Relaxed structures from a DFT study of these cases:
- the reaction O-H* + MoF6 → O-MoF5* + HF at a full inhibitor layer of (dimethylamino)trimethylsilane (bound by SiMe3(NMe2) + H* → SiC3H9* + C2H7N; 2.7 per nm²), less one molecule per cell, on amorphous Al2O3 with 7.2 OH per nm²
- MoF6 adsorbed on a full inhibitor layer of (dimethylamino)trimethylsilane (bound by SiMe3(NMe2) + H* → SiC3H9* + C2H7N; 2.7 per nm²), less one molecule per cell, on amorphous Al2O3 with 7.2 OH per nm²
- the reaction O-[C3H9Si]* + MoF6 → O-MoF5* + [C3H9Si]F at a full inhibitor layer of (dimethylamino)trimethylsilane (bound by SiMe3(NMe2) + H* → SiC3H9* + C2H7N; 2.7 per nm²), less one molecule per cell, on amorphous Al2O3 with 7.2 OH per nm²
- MoF6 adsorbed on a full inhibitor layer of (dimethylamino)trimethylsilane (bound by SiMe3(NMe2) + H* → SiC3H9* + C2H7N; 2.7 per nm²) on amorphous Al2O3 with 7.2 OH per nm²
- the reaction O-[C3H9Si]* + MoF6 → O-MoF5* + [C3H9Si]F at a full inhibitor layer of (dimethylamino)trimethylsilane (bound by SiMe3(NMe2) + H* → SiC3H9* + C2H7N; 2.7 per nm²) on amorphous Al2O3 with 7.2 OH per nm²
- the reaction MoF6 → MoF5* + F* at a full inhibitor layer of (dimethylamino)trimethylsilane (bound by SiMe3(NMe2) + H* → SiC3H9* + C2H7N; 2.7 per nm²) on amorphous Al2O3 with 7.2 OH per nm²

They can include metastable forms and reference structures, such as a clean host or a free molecule. Learned potentials proposed many of the starting structures, and made any amorphous part.

A slab (Al36C9F6H38MoO61Si3), relaxed in r2SCAN+rVV10 with the first 52 atoms held:
154
Lattice="10.3634 0 0 -0.0736 10.699 0 0 0 27.5" pbc="T T F"
H 0.559 4.656 6
H 9.607 0.713 6.199
H 5.632 10.403 6.731
O 0.467 5.129 6.829
O 9.748 10.666 6.761
H 9.216 6.821 7.071
O 5.081 10.394 7.52
H 5.85 3.325 7.611
H 1.074 0.032 7.696
O 8.667 6.339 7.703
O 9.895 2.857 7.856
O 7.309 9.059 7.923
O 7.394 1.112 8.008
O 5.21 2.731 8.013
O 2.407 3.369 8.13
Al 9.449 4.684 8.081
Al 1.776 5.05 8.104
O 2.843 6.349 8.106
Al 8.641 10.293 8.097
O 1.708 0.529 8.281
Al 1.059 2.227 8.485
Al 5.694 1.061 8.626
O 7.882 4.029 8.639
O 9.609 8.793 8.656
Al 8.473 2.212 8.85
Al 5.698 9.097 8.78
Al 8.071 7.672 8.858
O 3.776 9.044 9.201
Al 3.864 3.176 9.336
O 0.419 4.942 9.326
O 9.387 0.712 9.424
Al 3.141 7.388 9.432
O 4.031 1.361 9.509
O 6.329 7.542 9.528
Al 2.936 10.63 9.5
O 5.972 10.427 9.972
Al 6.879 4.149 10.114
O 0.801 2.328 10.245
O 5.134 4.168 10.174
Al 10.305 8.272 10.16
O 1.593 7.613 10.329
O 9.011 7.104 10.36
O 7.605 2.534 10.503
O 2.728 4.054 10.619
Al 0.226 0.58 10.739
O 4.096 6.629 10.674
Al 0.954 4.024 10.781
O 1.936 10.629 10.955
O 7.274 5.504 11.122
Al 5.875 6.843 11.183
O 9.971 9.604 11.252
Al 4.009 4.947 11.604
Al 5.889 10.113 11.638
Al 8.888 5.931 11.716
O 10.065 4.555 11.957
Al 8.015 1.815 12.088
Al 1.994 7.285 12.083
O 9.733 1.309 12.207
O 6.376 8.445 12.192
O 4.391 10.537 12.492
O 6.873 0.557 12.585
O 2.482 5.661 12.569
O 5.231 5.974 12.617
O 0.281 7.443 12.675
Al 2.558 10.392 12.691
O 4.504 3.587 12.783
Al 10.1 9.146 12.903
O 2.755 8.529 13.081
O 7.624 3.115 13.179
O 2.305 1.441 13.301
O 8.616 5.933 13.529
O 0.904 10.233 13.521
Al 0.393 1.222 13.715
Al 3.512 2.554 13.782
Al 6.02 3.342 13.788
Al 9.679 4.351 13.834
Al 7.075 8.49 13.871
Al 5.381 0.241 14.019
O 8.822 8.636 13.968
Al 2.254 5.421 14.301
Al 5.142 6.15 14.318
O 0.212 2.887 14.367
Al 9.952 7.044 14.445
O 5.062 1.912 14.491
O 0.552 5.518 14.547
H 1.605 3.352 14.785
O 2.572 3.728 14.759
O 6.498 7.139 14.813
O 6.617 9.971 14.781
O 6.015 4.71 14.91
O 3.504 6.572 14.893
O 3.861 10.026 14.889
O 9.472 0.81 14.953
Al 2.838 8.357 14.966
Al 7.631 5.621 15.209
O 0.996 8.035 15.186
O 8.643 4.149 15.364
Al 8.062 10.62 15.654
Al 9.23 2.494 15.756
H 3.768 10.264 15.823
O 8.882 6.789 15.937
H 0.88 8.184 16.134
O 7.626 1.57 16.223
H 8.576 7.626 16.339
O 2.925 8.582 16.733
H 6.91 1.868 16.787
O 8.44 9.466 16.886
H 3.005 3.342 17.121
H 6.009 8.945 17.106
H 5.623 7.25 17.205
O 10.093 2.532 17.252
F 6.993 5.348 17.303
H 1.48 5.52 17.344
H 2.458 1.681 17.386
F 5.704 2.989 17.558
H 10.102 5.425 17.558
C 5.547 8.19 17.743
C 2.513 2.678 17.83
H 0.581 0.324 17.888
F 4.509 5.208 17.853
C 0.694 5.148 18.008
H 1.004 9.33 17.966
H 4.451 0.394 18.087
Si 3.785 8.657 18.111
Si 0.769 3.287 18.236
Si 8.948 9.607 18.449
C 0.376 10.088 18.438
Mo 5.982 4.468 18.637
H 3.115 2.606 18.738
H 8.95 7.123 18.659
H 6.139 8.122 18.656
C 3.901 10.4 18.789
H 8.293 1.212 18.928
H 0.796 5.671 18.962
H 3.01 0.123 19.065
H 6.952 0.076 19.191
F 7.555 3.724 19.186
H 2.987 6.535 19.154
C 8.026 0.228 19.322
C 8.797 7.964 19.339
C 3.055 7.58 19.453
H 0.752 10.231 19.455
F 6.192 5.9 19.75
H 2.048 7.91 19.721
H 4.526 10.382 19.688
H 7.835 7.831 19.834
F 5.008 3.644 19.936
C 0.4 2.858 20.017
H 9.571 7.902 20.109
H 0.405 1.779 20.179
H 9.787 3.237 20.325
H 8.234 0.235 20.396
H 3.674 7.639 20.353
H 1.153 3.301 20.676

A slab (Al36C9F6H38MoO61Si3), relaxed in r2SCAN+rVV10 with the first 52 atoms held:
154
Lattice="10.3634 0 0 -0.0736 10.699 0 0 0 27.5" pbc="T T F"
H 0.559 4.656 6
H 9.607 0.713 6.199
H 5.632 10.403 6.731
O 0.467 5.129 6.829
O 9.748 10.666 6.761
H 9.216 6.821 7.071
O 5.081 10.394 7.52
H 5.85 3.325 7.611
H 1.074 0.032 7.696
O 8.667 6.339 7.703
O 9.895 2.857 7.856
O 7.309 9.059 7.923
O 7.394 1.112 8.008
O 5.21 2.731 8.013
O 2.407 3.369 8.13
Al 9.449 4.684 8.081
Al 1.776 5.05 8.104
O 2.843 6.349 8.106
Al 8.641 10.293 8.097
O 1.708 0.529 8.281
Al 1.059 2.227 8.485
Al 5.694 1.061 8.626
O 7.882 4.029 8.639
O 9.609 8.793 8.656
Al 8.473 2.212 8.85
Al 5.698 9.097 8.78
Al 8.071 7.672 8.858
O 3.776 9.044 9.201
Al 3.864 3.176 9.336
O 0.419 4.942 9.326
O 9.387 0.712 9.424
Al 3.141 7.388 9.432
O 4.031 1.361 9.509
O 6.329 7.542 9.528
Al 2.936 10.63 9.5
O 5.972 10.427 9.972
Al 6.879 4.149 10.114
O 0.801 2.328 10.245
O 5.134 4.168 10.174
Al 10.305 8.272 10.16
O 1.593 7.613 10.329
O 9.011 7.104 10.36
O 7.605 2.534 10.503
O 2.728 4.054 10.619
Al 0.226 0.58 10.739
O 4.096 6.629 10.674
Al 0.954 4.024 10.781
O 1.936 10.629 10.955
O 7.274 5.504 11.122
Al 5.875 6.843 11.183
O 9.971 9.604 11.252
Al 4.009 4.947 11.604
Al 5.89 10.107 11.635
Al 8.888 5.927 11.712
O 10.064 4.551 11.96
Al 8.01 1.811 12.088
Al 1.994 7.28 12.084
O 9.731 1.312 12.207
O 6.379 8.444 12.201
O 4.389 10.532 12.476
O 6.876 0.546 12.585
O 2.474 5.652 12.566
O 5.236 5.976 12.611
O 0.284 7.447 12.683
Al 2.553 10.395 12.703
O 4.492 3.595 12.782
Al 10.095 9.148 12.904
O 2.751 8.528 13.078
O 7.614 3.112 13.172
O 2.291 1.448 13.29
O 8.619 5.933 13.524
O 0.888 10.239 13.541
Al 0.375 1.229 13.723
Al 3.502 2.555 13.777
Al 6.012 3.339 13.777
Al 9.691 4.344 13.836
Al 7.075 8.505 13.885
Al 5.37 0.243 14.006
O 8.823 8.626 13.973
Al 2.257 5.406 14.303
Al 5.146 6.157 14.309
O 0.224 2.889 14.395
O 5.057 1.911 14.464
O 0.552 5.517 14.542
Al 9.959 7.047 14.452
H 1.61 3.344 14.814
O 2.579 3.717 14.783
O 6.496 7.149 14.824
O 6.601 9.985 14.797
O 9.412 0.855 14.946
O 6.028 4.72 14.882
O 3.509 6.556 14.862
O 3.809 10.065 14.853
Al 2.862 8.341 14.955
Al 7.638 5.621 15.151
O 1.02 8.019 15.212
O 8.637 4.149 15.354
Al 8.029 10.657 15.684
Al 9.224 2.515 15.798
H 3.703 10.354 15.77
O 8.876 6.758 15.949
H 0.925 8.108 16.17
O 7.599 1.59 16.325
H 8.567 7.593 16.349
O 3.071 8.486 16.702
O 8.468 9.483 16.868
F 4.786 3.236 17.002
H 7.13 1.782 17.141
H 0.735 5.507 17.152
O 10.062 2.586 17.308
H 2.13 4.422 17.254
F 6.74 5.08 17.381
H 6.274 8.985 17.442
H 4.811 0.474 17.457
H 5.768 7.332 17.642
H 1.131 9.569 17.581
H 0.563 0.514 17.719
F 4.256 5.608 17.686
C 1.316 4.872 17.827
H 3.102 0.587 17.916
C 5.644 8.333 18.047
Si 3.869 8.903 18.05
C 4.047 0.091 18.147
C 0.51 10.227 18.191
Mo 5.348 4.317 18.365
Si 9.141 9.588 18.37
Si 0.221 3.52 18.527
H 1.742 5.492 18.62
H 9.821 7.208 18.55
F 6.474 2.923 18.808
H 8.576 4.952 18.841
H 4.35 0.418 19.147
H 8.402 1.105 19.089
C 9.181 7.883 19.125
H 6.047 8.336 19.064
H 8.192 7.424 19.18
H 1.005 10.332 19.159
H 2.038 1.985 19.341
C 8.238 0.08 19.433
H 7.091 10.577 19.415
F 4.025 3.697 19.454
C 9.197 4.326 19.482
H 1.94 8.193 19.485
C 3.027 8.182 19.56
H 3.338 7.143 19.696
C 1.186 2.508 19.773
F 5.91 5.333 19.777
H 8.563 3.587 19.977
H 9.582 7.926 20.141
H 0.529 1.763 20.23
H 9.614 4.975 20.257
H 8.567 0.032 20.475
H 3.31 8.723 20.467
H 1.558 3.157 20.57

A slab (Al36C9F6H38MoO61Si3), relaxed in r2SCAN+rVV10 with the first 52 atoms held:
154
Lattice="10.3634 0 0 -0.0736 10.699 0 0 0 27.5" pbc="T T F"
H 0.559 4.656 6
H 9.607 0.713 6.199
H 5.632 10.403 6.731
O 0.467 5.129 6.829
O 9.748 10.666 6.761
H 9.216 6.821 7.071
O 5.081 10.394 7.52
H 5.85 3.325 7.611
H 1.074 0.032 7.696
O 8.667 6.339 7.703
O 9.895 2.857 7.856
O 7.309 9.059 7.923
O 7.394 1.112 8.008
O 5.21 2.731 8.013
O 2.407 3.369 8.13
Al 9.449 4.684 8.081
Al 1.776 5.05 8.104
O 2.843 6.349 8.106
Al 8.641 10.293 8.097
O 1.708 0.529 8.281
Al 1.059 2.227 8.485
Al 5.694 1.061 8.626
O 7.882 4.029 8.639
O 9.609 8.793 8.656
Al 8.473 2.212 8.85
Al 5.698 9.097 8.78
Al 8.071 7.672 8.858
O 3.776 9.044 9.201
Al 3.864 3.176 9.336
O 0.419 4.942 9.326
O 9.387 0.712 9.424
Al 3.141 7.388 9.432
O 4.031 1.361 9.509
O 6.329 7.542 9.528
Al 2.936 10.63 9.5
O 5.972 10.427 9.972
Al 6.879 4.149 10.114
O 0.801 2.328 10.245
O 5.134 4.168 10.174
Al 10.305 8.272 10.16
O 1.593 7.613 10.329
O 9.011 7.104 10.36
O 7.605 2.534 10.503
O 2.728 4.054 10.619
Al 0.226 0.58 10.739
O 4.096 6.629 10.674
Al 0.954 4.024 10.781
O 1.936 10.629 10.955
O 7.274 5.504 11.122
Al 5.875 6.843 11.183
O 9.971 9.604 11.252
Al 4.009 4.947 11.604
Al 5.881 10.12 11.639
Al 8.89 5.925 11.7
O 10.066 4.554 11.956
Al 8.005 1.816 12.093
Al 1.998 7.282 12.085
O 9.726 1.313 12.204
O 6.371 8.451 12.184
O 4.385 10.545 12.494
O 6.872 0.551 12.59
O 2.473 5.65 12.567
O 5.239 5.967 12.614
O 0.292 7.454 12.684
Al 2.552 10.399 12.699
O 4.485 3.603 12.815
Al 10.097 9.154 12.902
O 2.758 8.531 13.076
O 7.593 3.116 13.175
O 2.292 1.452 13.298
O 8.63 5.946 13.504
O 0.896 10.239 13.529
Al 0.377 1.227 13.719
Al 3.494 2.558 13.804
Al 6.006 3.342 13.815
Al 9.709 4.358 13.831
Al 7.073 8.514 13.86
Al 5.359 0.243 14.029
O 8.821 8.634 13.964
Al 2.26 5.406 14.306
Al 5.141 6.151 14.317
O 0.206 2.889 14.372
O 5.045 1.914 14.507
O 0.557 5.53 14.544
Al 9.965 7.062 14.45
O 2.576 3.721 14.821
O 6.503 7.148 14.781
O 6.592 9.972 14.791
O 9.431 0.826 14.939
H 1.618 3.35 14.865
O 6.032 4.727 14.935
O 3.507 6.559 14.859
O 3.817 10.051 14.883
Al 2.856 8.34 14.953
Al 7.648 5.642 15.087
O 1.01 8.039 15.208
O 8.638 4.173 15.336
Al 9.198 2.508 15.738
Al 8.025 10.649 15.668
H 3.725 10.297 15.816
O 8.857 6.771 15.933
O 7.571 1.604 16.199
H 0.926 8.131 16.168
H 8.55 7.607 16.337
O 3.036 8.463 16.705
H 6.914 1.92 16.822
O 8.441 9.491 16.878
O 10.034 2.556 17.246
H 0.237 5.633 17.202
H 6.265 8.409 17.261
H 1.744 4.745 17.387
F 4.103 5.03 17.472
H 5.568 6.811 17.543
H 4.933 0.209 17.619
F 5.774 3.07 17.728
H 1.11 9.618 17.714
H 0.538 0.568 17.804
F 3.199 2.69 17.91
C 0.843 5.065 17.912
C 5.608 7.835 17.917
Si 3.919 8.622 18.056
H 8.017 4.755 18.171
H 3.315 0.296 18.348
C 0.456 10.285 18.281
Si 9.086 9.619 18.395
C 4.192 10.456 18.365
Si 10.193 3.597 18.478
H 9.769 7.244 18.585
H 1.131 5.722 18.734
Mo 4.409 3.77 18.766
H 6.072 7.803 18.907
H 8.06 1.059 18.99
C 8.508 4.246 19.006
C 9.15 7.926 19.171
H 7.873 3.42 19.337
H 8.166 7.467 19.272
H 0.893 10.394 19.278
H 4.654 10.63 19.34
C 8.08 0.053 19.418
H 2.971 6.804 19.442
C 3.028 7.89 19.524
H 6.981 10.378 19.461
F 5.591 4.92 19.556
H 2.007 8.267 19.614
H 1.491 2.206 19.744
H 8.589 4.959 19.83
F 3.087 4.407 19.85
F 4.787 2.47 19.996
C 0.552 2.714 19.963
H 9.593 7.99 20.169
H 10.206 1.954 20.302
H 8.446 0.136 20.444
H 3.556 8.122 20.452
H 0.721 3.406 20.791

A slab (Al36C9H38O61Si3), relaxed in r2SCAN+rVV10 with the first 52 atoms held:
147
Lattice="10.3634 0 0 -0.0736 10.699 0 0 0 27.5" pbc="T T F"
H 0.559 4.656 6
H 9.607 0.713 6.199
H 5.632 10.403 6.731
O 0.467 5.129 6.829
O 9.748 10.666 6.761
H 9.216 6.821 7.071
O 5.081 10.394 7.52
H 5.85 3.325 7.611
H 1.074 0.032 7.696
O 8.667 6.339 7.703
O 9.895 2.857 7.856
O 7.309 9.059 7.923
O 7.394 1.112 8.008
O 5.21 2.731 8.013
O 2.407 3.369 8.13
Al 9.449 4.684 8.081
Al 1.776 5.05 8.104
O 2.843 6.349 8.106
Al 8.641 10.293 8.097
O 1.708 0.529 8.281
Al 1.059 2.227 8.485
Al 5.694 1.061 8.626
O 7.882 4.029 8.639
O 9.609 8.793 8.656
Al 8.473 2.212 8.85
Al 5.698 9.097 8.78
Al 8.071 7.672 8.858
O 3.776 9.044 9.201
Al 3.864 3.176 9.336
O 0.419 4.942 9.326
O 9.387 0.712 9.424
Al 3.141 7.388 9.432
O 4.031 1.361 9.509
O 6.329 7.542 9.528
Al 2.936 10.63 9.5
O 5.972 10.427 9.972
Al 6.879 4.149 10.114
O 0.801 2.328 10.245
O 5.134 4.168 10.174
Al 10.305 8.272 10.16
O 1.593 7.613 10.329
O 9.011 7.104 10.36
O 7.605 2.534 10.503
O 2.728 4.054 10.619
Al 0.226 0.58 10.739
O 4.096 6.629 10.674
Al 0.954 4.024 10.781
O 1.936 10.629 10.955
O 7.274 5.504 11.122
Al 5.875 6.843 11.183
O 9.971 9.604 11.252
Al 4.009 4.947 11.604
Al 5.878 10.118 11.638
Al 8.89 5.925 11.7
O 10.066 4.554 11.953
Al 8.002 1.815 12.093
Al 1.999 7.282 12.085
O 9.723 1.308 12.205
O 6.371 8.454 12.191
O 4.383 10.543 12.495
O 6.869 0.548 12.59
O 2.475 5.651 12.566
O 5.24 5.968 12.613
O 0.293 7.454 12.684
Al 2.548 10.397 12.7
O 4.486 3.602 12.809
Al 10.096 9.151 12.902
O 2.756 8.531 13.08
O 7.593 3.115 13.173
O 2.292 1.446 13.298
O 8.631 5.943 13.504
O 0.89 10.239 13.536
Al 0.369 1.225 13.722
Al 3.497 2.553 13.796
Al 6.006 3.345 13.811
Al 9.708 4.356 13.826
Al 7.078 8.524 13.867
Al 5.363 0.243 14.027
O 8.825 8.63 13.967
Al 2.262 5.402 14.304
Al 5.149 6.153 14.315
O 0.21 2.889 14.363
Al 9.968 7.06 14.449
O 5.049 1.915 14.5
O 0.559 5.527 14.538
O 2.577 3.717 14.807
O 6.508 7.153 14.781
O 6.603 9.987 14.803
O 9.414 0.843 14.95
H 1.619 3.346 14.853
O 6.038 4.729 14.931
O 3.513 6.551 14.862
O 3.832 10.038 14.889
Al 2.862 8.334 14.957
Al 7.652 5.64 15.088
O 1.017 8.03 15.213
O 8.641 4.17 15.335
Al 8.021 10.664 15.7
Al 9.229 2.525 15.76
H 3.765 10.269 15.827
O 8.867 6.764 15.935
H 0.939 8.099 16.174
O 7.595 1.621 16.279
H 8.561 7.597 16.341
O 3.049 8.445 16.709
O 8.428 9.497 16.902
H 6.98 1.89 16.963
H 0.686 5.549 17.067
O 10.132 2.591 17.222
H 6.221 7.937 17.231
H 5.197 10.666 17.493
H 2.117 4.636 17.581
H 1.172 9.649 17.587
H 0.553 0.58 17.709
H 5.254 6.509 17.665
C 1.143 5.017 17.905
C 5.503 7.537 17.95
H 3.638 0.34 18.097
Si 3.95 8.574 18.052
C 0.521 10.294 18.181
C 4.434 10.388 18.232
H 8.273 4.904 18.256
Si 9.169 9.601 18.377
Si 0.026 3.62 18.453
H 9.854 7.211 18.489
H 1.318 5.733 18.711
H 5.992 7.493 18.927
C 8.751 4.312 19.044
H 8.208 1.031 19.111
C 9.26 7.889 19.106
H 8.271 7.44 19.219
H 0.997 10.418 19.158
H 4.853 10.611 19.215
H 8.066 3.508 19.329
C 8.239 0.01 19.497
H 1.8 2.28 19.565
H 3.022 6.914 19.622
C 3.013 8.005 19.565
H 1.974 8.332 19.568
H 7.14 10.345 19.598
C 0.849 2.722 19.872
H 8.871 4.965 19.912
H 9.725 7.921 20.096
H 0.218 1.918 20.258
H 8.675 0.054 20.499
H 3.488 8.381 20.475
H 1.053 3.411 20.696

A slab (Al36C9H38O61Si3), relaxed in r2SCAN+rVV10 with the first 52 atoms held:
147
Lattice="10.3634 0 0 -0.0736 10.699 0 0 0 27.5" pbc="T T F"
H 0.559 4.656 6
H 9.607 0.713 6.199
H 5.632 10.403 6.731
O 0.467 5.129 6.829
O 9.748 10.666 6.761
H 9.216 6.821 7.071
O 5.081 10.394 7.52
H 5.85 3.325 7.611
H 1.074 0.032 7.696
O 8.667 6.339 7.703
O 9.895 2.857 7.856
O 7.309 9.059 7.923
O 7.394 1.112 8.008
O 5.21 2.731 8.013
O 2.407 3.369 8.13
Al 9.449 4.684 8.081
Al 1.776 5.05 8.104
O 2.843 6.349 8.106
Al 8.641 10.293 8.097
O 1.708 0.529 8.281
Al 1.059 2.227 8.485
Al 5.694 1.061 8.626
O 7.882 4.029 8.639
O 9.609 8.793 8.656
Al 8.473 2.212 8.85
Al 5.698 9.097 8.78
Al 8.071 7.672 8.858
O 3.776 9.044 9.201
Al 3.864 3.176 9.336
O 0.419 4.942 9.326
O 9.387 0.712 9.424
Al 3.141 7.388 9.432
O 4.031 1.361 9.509
O 6.329 7.542 9.528
Al 2.936 10.63 9.5
O 5.972 10.427 9.972
Al 6.879 4.149 10.114
O 0.801 2.328 10.245
O 5.134 4.168 10.174
Al 10.305 8.272 10.16
O 1.593 7.613 10.329
O 9.011 7.104 10.36
O 7.605 2.534 10.503
O 2.728 4.054 10.619
Al 0.226 0.58 10.739
O 4.096 6.629 10.674
Al 0.954 4.024 10.781
O 1.936 10.629 10.955
O 7.274 5.504 11.122
Al 5.875 6.843 11.183
O 9.971 9.604 11.252
Al 4.009 4.947 11.604
Al 5.878 10.119 11.639
Al 8.89 5.925 11.7
O 10.065 4.554 11.953
Al 8.002 1.814 12.093
Al 1.999 7.282 12.085
O 9.723 1.309 12.205
O 6.372 8.454 12.19
O 4.383 10.542 12.498
O 6.87 0.547 12.59
O 2.474 5.651 12.565
O 5.24 5.967 12.612
O 0.293 7.454 12.684
Al 2.548 10.396 12.701
O 4.487 3.602 12.811
Al 10.095 9.152 12.901
O 2.756 8.53 13.081
O 7.593 3.114 13.174
O 2.292 1.445 13.297
O 8.631 5.944 13.503
O 0.888 10.239 13.537
Al 0.368 1.226 13.722
Al 3.497 2.552 13.795
Al 6.006 3.344 13.814
Al 9.707 4.356 13.826
Al 7.078 8.524 13.865
Al 5.361 0.241 14.03
O 8.826 8.63 13.968
Al 2.262 5.4 14.302
Al 5.149 6.151 14.314
O 0.21 2.89 14.365
Al 9.97 7.06 14.449
O 5.048 1.913 14.501
O 0.559 5.527 14.537
O 2.576 3.715 14.807
O 6.508 7.153 14.78
O 6.603 9.985 14.803
O 9.411 0.845 14.948
H 1.617 3.344 14.851
O 6.038 4.729 14.932
O 3.513 6.546 14.86
O 3.832 10.035 14.894
Al 2.866 8.329 14.958
Al 7.652 5.642 15.088
O 1.02 8.03 15.215
O 8.641 4.172 15.335
Al 8.021 10.665 15.699
Al 9.223 2.525 15.76
H 3.767 10.266 15.832
O 8.867 6.766 15.934
H 0.94 8.096 16.177
O 7.587 1.621 16.276
H 8.563 7.599 16.342
O 3.065 8.426 16.709
O 8.436 9.504 16.905
H 6.991 1.882 16.979
H 0.646 5.568 17.062
O 10.111 2.592 17.231
H 6.238 7.92 17.228
H 2.08 4.637 17.533
H 5.24 10.62 17.484
H 1.198 9.656 17.567
H 0.576 0.587 17.672
H 5.3 6.475 17.67
C 1.119 5.027 17.885
C 5.528 7.51 17.948
Si 3.972 8.546 18.048
H 3.695 0.322 18.106
H 8.256 4.925 18.231
C 0.547 10.307 18.154
C 4.48 10.353 18.229
Si 0.003 3.636 18.45
Si 9.195 9.619 18.37
H 9.848 7.221 18.493
H 1.322 5.736 18.69
H 6.018 7.48 18.926
C 8.727 4.343 19.028
H 8.253 1.062 19.097
C 9.281 7.915 19.117
H 1.026 10.444 19.128
H 4.913 10.566 19.209
H 8.037 3.547 19.323
H 8.288 7.484 19.259
C 8.283 0.044 19.492
H 1.78 2.313 19.569
H 3.019 6.899 19.621
C 3.029 7.99 19.563
H 1.994 8.334 19.565
H 7.184 10.386 19.611
C 0.827 2.752 19.876
H 8.849 5.007 19.886
H 9.77 7.951 20.094
H 0.203 1.945 20.266
H 8.733 0.093 20.487
H 3.508 8.361 20.473
H 1.029 3.445 20.697

A slab (Al36C9F6H38MoO61Si3), relaxed in r2SCAN+rVV10 with the first 52 atoms held:
154
Lattice="10.3634 0 0 -0.0736 10.699 0 0 0 27.5" pbc="T T F"
H 0.559 4.656 6
H 9.607 0.713 6.199
H 5.632 10.403 6.731
O 0.467 5.129 6.829
O 9.748 10.666 6.761
H 9.216 6.821 7.071
O 5.081 10.394 7.52
H 5.85 3.325 7.611
H 1.074 0.032 7.696
O 8.667 6.339 7.703
O 9.895 2.857 7.856
O 7.309 9.059 7.923
O 7.394 1.112 8.008
O 5.21 2.731 8.013
O 2.407 3.369 8.13
Al 9.449 4.684 8.081
Al 1.776 5.05 8.104
O 2.843 6.349 8.106
Al 8.641 10.293 8.097
O 1.708 0.529 8.281
Al 1.059 2.227 8.485
Al 5.694 1.061 8.626
O 7.882 4.029 8.639
O 9.609 8.793 8.656
Al 8.473 2.212 8.85
Al 5.698 9.097 8.78
Al 8.071 7.672 8.858
O 3.776 9.044 9.201
Al 3.864 3.176 9.336
O 0.419 4.942 9.326
O 9.387 0.712 9.424
Al 3.141 7.388 9.432
O 4.031 1.361 9.509
O 6.329 7.542 9.528
Al 2.936 10.63 9.5
O 5.972 10.427 9.972
Al 6.879 4.149 10.114
O 0.801 2.328 10.245
O 5.134 4.168 10.174
Al 10.305 8.272 10.16
O 1.593 7.613 10.329
O 9.011 7.104 10.36
O 7.605 2.534 10.503
O 2.728 4.054 10.619
Al 0.226 0.58 10.739
O 4.096 6.629 10.674
Al 0.954 4.024 10.781
O 1.936 10.629 10.955
O 7.274 5.504 11.122
Al 5.875 6.843 11.183
O 9.971 9.604 11.252
Al 4.009 4.947 11.604
Al 5.889 10.109 11.636
Al 8.888 5.928 11.711
O 10.064 4.552 11.958
Al 8.01 1.81 12.088
Al 1.995 7.281 12.085
O 9.73 1.31 12.207
O 6.379 8.446 12.2
O 4.389 10.535 12.478
O 6.876 0.545 12.587
O 2.475 5.653 12.566
O 5.236 5.974 12.609
O 0.286 7.45 12.685
Al 2.554 10.394 12.705
O 4.493 3.594 12.784
Al 10.094 9.15 12.904
O 2.754 8.526 13.08
O 7.614 3.11 13.173
O 2.291 1.447 13.291
O 8.62 5.938 13.521
O 0.888 10.237 13.542
Al 0.373 1.228 13.724
Al 3.502 2.554 13.778
Al 6.012 3.337 13.78
Al 9.692 4.347 13.834
Al 7.076 8.51 13.883
Al 5.368 0.243 14.01
O 8.825 8.629 13.975
Al 2.257 5.406 14.303
Al 5.147 6.154 14.307
O 0.221 2.889 14.389
O 5.056 1.912 14.471
O 0.553 5.519 14.54
Al 9.962 7.051 14.452
H 1.607 3.344 14.811
O 2.576 3.716 14.781
O 6.498 7.15 14.816
O 6.599 9.985 14.802
O 6.034 4.721 14.881
O 3.513 6.552 14.866
O 3.804 10.066 14.854
O 9.412 0.855 14.95
Al 2.867 8.339 14.959
Al 7.641 5.625 15.146
O 1.026 8.017 15.217
O 8.638 4.156 15.35
Al 8.024 10.661 15.691
Al 9.224 2.521 15.792
H 3.695 10.363 15.768
O 8.877 6.763 15.948
H 0.937 8.087 16.177
O 7.599 1.601 16.318
H 8.57 7.595 16.354
O 3.082 8.475 16.706
O 8.466 9.499 16.885
F 4.712 3.403 16.998
H 7.113 1.812 17.118
H 0.762 5.524 17.129
H 5.846 7.612 17.201
H 4.906 0.452 17.35
O 10.073 2.608 17.294
H 2.171 4.46 17.253
F 6.723 5.151 17.386
H 1.175 9.634 17.485
H 0.57 0.568 17.608
H 3.198 0.629 17.807
C 1.342 4.897 17.813
F 4.289 5.745 17.898
C 4.131 0.113 18.05
C 5.657 8.276 18.045
Si 3.9 8.923 18.032
H 6.377 9.087 17.952
C 0.557 10.292 18.097
Mo 5.368 4.369 18.403
Si 9.208 9.622 18.353
Si 0.245 3.545 18.506
H 9.886 7.234 18.512
H 1.749 5.527 18.609
F 6.48 2.926 18.708
H 8.612 4.989 18.801
H 4.445 0.46 19.039
H 5.885 7.736 18.967
H 1.076 10.433 19.047
H 8.402 1.116 19.085
C 9.289 7.923 19.115
H 8.297 7.48 19.23
H 2.059 2.008 19.315
C 8.341 0.095 19.468
F 4.074 3.696 19.496
C 9.214 4.355 19.453
H 1.958 8.423 19.542
C 3.041 8.311 19.579
H 7.213 10.526 19.575
H 3.259 7.251 19.728
C 1.206 2.528 19.752
H 8.566 3.616 19.928
F 6.037 5.251 19.858
H 9.747 7.969 20.107
H 0.55 1.781 20.205
H 9.622 4.995 20.239
H 8.78 0.099 20.47
H 3.405 8.843 20.463
H 1.578 3.174 20.551
